Relaxed structures: Fm-3m PtSn2(111) on P-6m2 NbN(10-11)

4 cells of PtSn2(111) on 6 of NbN(10-11), with [1-21] along [10-1-2]; the film is strained by −2.8% and −3.1% in the plane and +4.2% along its normal. The learned potential PET-MAD placed the film on the substrate, for up to three pairs of terminations. DFT then relaxed up to 6 Å on each side of the interface, with the rest of the substrate held and the rest of the film rigid, and the same atoms of each slab alone.

The interface (42 N, 42 Nb, 16 Pt and 32 Sn atoms), relaxed in r2SCAN+rVV10:
132
Lattice="0 7.6866 0 -8.8442 0 0 0 0 40.96" pbc="T T F"
N -5.896 2.883 6.775
N -2.948 2.883 6.775
N 0 2.883 6.775
N -7.37 6.727 6.775
N -4.422 6.727 6.775
N -1.474 6.727 6.775
Nb -7.363 1.405 7.021
Nb -4.415 1.405 7.021
Nb -1.467 1.405 7.021
Nb -8.837 5.249 7.021
Nb -5.889 5.249 7.021
Nb -2.941 5.249 7.021
N -8.843 0.846 8.6
N -5.895 0.846 8.6
N -2.947 0.846 8.6
N -7.369 4.689 8.6
N -4.421 4.689 8.6
N -1.473 4.689 8.6
Nb -8.842 3.038 8.896
Nb -5.894 3.038 8.896
Nb -2.946 3.038 8.896
Nb -7.368 6.881 8.896
Nb -4.42 6.881 8.896
Nb -1.472 6.881 8.896
N -7.37 2.537 10.512
N -4.422 2.537 10.512
N -1.474 2.537 10.512
N -5.896 6.381 10.512
N -2.948 6.381 10.512
N 0 6.381 10.512
Nb -8.843 0.903 10.825
Nb -5.895 0.903 10.825
Nb -2.947 0.903 10.825
Nb -7.369 4.747 10.825
Nb -4.421 4.747 10.825
Nb -1.473 4.747 10.825
N -7.37 0.394 12.415
N -4.422 0.394 12.415
N -1.474 0.394 12.415
N -5.896 4.238 12.415
N -2.948 4.238 12.415
N 0 4.238 12.415
Nb -7.37 2.599 12.733
Nb -4.422 2.599 12.733
Nb -1.474 2.599 12.733
Nb -5.896 6.442 12.733
Nb -2.948 6.442 12.733
Nb 0 6.442 12.733
N -8.842 2.087 14.336
N -5.9 2.091 14.325
N -2.946 2.093 14.312
N -7.372 5.931 14.336
N -4.425 5.936 14.312
N -1.47 5.934 14.325
Nb -7.375 0.445 14.646
Nb -1.465 0.449 14.635
Nb -4.427 0.454 14.627
Nb -8.839 4.288 14.646
Nb -5.905 4.292 14.635
Nb -2.943 4.297 14.627
N -4.419 3.806 16.221
N -1.468 3.802 16.24
N -5.902 7.646 16.24
N -2.95 7.649 16.22
N -7.372 3.791 16.258
N -8.842 7.635 16.258
Nb -2.938 2.158 16.527
Nb -4.432 6.002 16.527
Nb -8.834 2.137 16.586
Nb -5.901 2.155 16.554
Nb -7.38 5.98 16.586
Nb -1.469 5.998 16.554
N -4.404 1.715 17.998
N -1.488 1.65 18.048
N -5.881 5.494 18.048
N -2.965 5.558 17.998
N -7.359 1.633 18.078
N -0.011 5.476 18.078
Nb -2.982 0.054 18.393
Nb -4.388 3.898 18.393
Nb -5.888 0.014 18.463
Nb -1.481 3.857 18.464
Nb -7.345 3.806 18.557
Nb -0.024 7.649 18.557
Sn -5.124 2.372 20.555
Sn -0.275 2.436 20.616
Sn -2.241 6.216 20.555
Sn -7.09 6.279 20.615
Pt -2.737 3.647 21.094
Pt -4.628 7.489 21.091
Pt -7.083 3.809 21.775
Pt -0.281 7.652 21.776
Sn -2.641 1.222 22.404
Sn -4.724 5.066 22.404
Sn -6.902 1.18 22.674
Sn -0.463 5.023 22.673
Sn -2.643 3.798 24.302
Sn -4.721 7.642 24.302
Sn -0.393 0.03 24.477
Sn -6.97 3.873 24.477
Pt -2.604 1.303 25.442
Pt -4.759 5.146 25.442
Pt -6.967 1.296 25.485
Pt -0.396 5.139 25.485
Sn -4.787 2.58 26.433
Sn -0.365 2.58 26.433
Sn -6.998 6.424 26.433
Sn -2.576 6.424 26.433
Sn -6.998 1.295 28.282
Sn -2.576 1.295 28.282
Sn -4.787 5.138 28.282
Sn -0.365 5.138 28.282
Pt -4.787 2.578 29.3
Pt -0.365 2.578 29.3
Pt -6.998 6.422 29.3
Pt -2.576 6.422 29.3
Sn -4.787 0.019 30.301
Sn -0.365 0.019 30.301
Sn -6.998 3.862 30.301
Sn -2.576 3.862 30.301
Sn -4.787 2.578 32.183
Sn -0.364 2.578 32.183
Sn -6.998 6.421 32.183
Sn -2.576 6.421 32.183
Pt -4.787 0.019 33.047
Pt -0.365 0.019 33.047
Pt -6.998 3.862 33.047
Pt -2.576 3.862 33.047
Sn -6.999 1.305 34.2
Sn -2.577 1.305 34.2
Sn -4.788 5.148 34.2
Sn -0.365 5.148 34.2

The strained slab of Fm-3m PtSn2(111) alone (16 Pt and 32 Sn atoms), relaxed in r2SCAN+rVV10:
48
Lattice="0 7.6866 0 -8.8442 0 0 0 0 26.88" pbc="T T F"
Sn -4.783 2.52 6.617
Sn -0.361 2.52 6.617
Sn -6.994 6.364 6.617
Sn -2.572 6.364 6.617
Pt -6.994 3.723 7.778
Pt -2.572 3.723 7.778
Pt -4.783 7.566 7.778
Pt -0.361 7.566 7.778
Sn -6.994 1.156 8.632
Sn -2.572 1.156 8.632
Sn -4.783 4.999 8.631
Sn -0.361 4.999 8.631
Sn -6.994 3.783 10.506
Sn -2.572 3.783 10.506
Sn -4.783 7.626 10.506
Sn -0.361 7.626 10.506
Pt -6.994 1.228 11.501
Pt -2.572 1.228 11.501
Pt -4.783 5.071 11.501
Pt -0.361 5.071 11.501
Sn -4.783 2.505 12.51
Sn -0.361 2.505 12.51
Sn -6.994 6.348 12.51
Sn -2.572 6.348 12.51
Sn -6.994 1.219 14.359
Sn -2.572 1.219 14.359
Sn -4.783 5.063 14.359
Sn -0.361 5.063 14.359
Pt -4.783 2.503 15.377
Pt -0.361 2.503 15.377
Pt -6.994 6.346 15.377
Pt -2.572 6.346 15.377
Sn -6.994 3.786 16.378
Sn -2.572 3.786 16.378
Sn -4.783 7.63 16.378
Sn -0.361 7.63 16.378
Sn -4.783 2.502 18.26
Sn -0.36 2.502 18.26
Sn -6.994 6.345 18.26
Sn -2.572 6.345 18.26
Pt -6.994 3.787 19.124
Pt -2.572 3.787 19.124
Pt -4.783 7.63 19.124
Pt -0.361 7.63 19.124
Sn -6.995 1.23 20.277
Sn -2.573 1.23 20.277
Sn -4.784 5.073 20.277
Sn -0.361 5.073 20.277
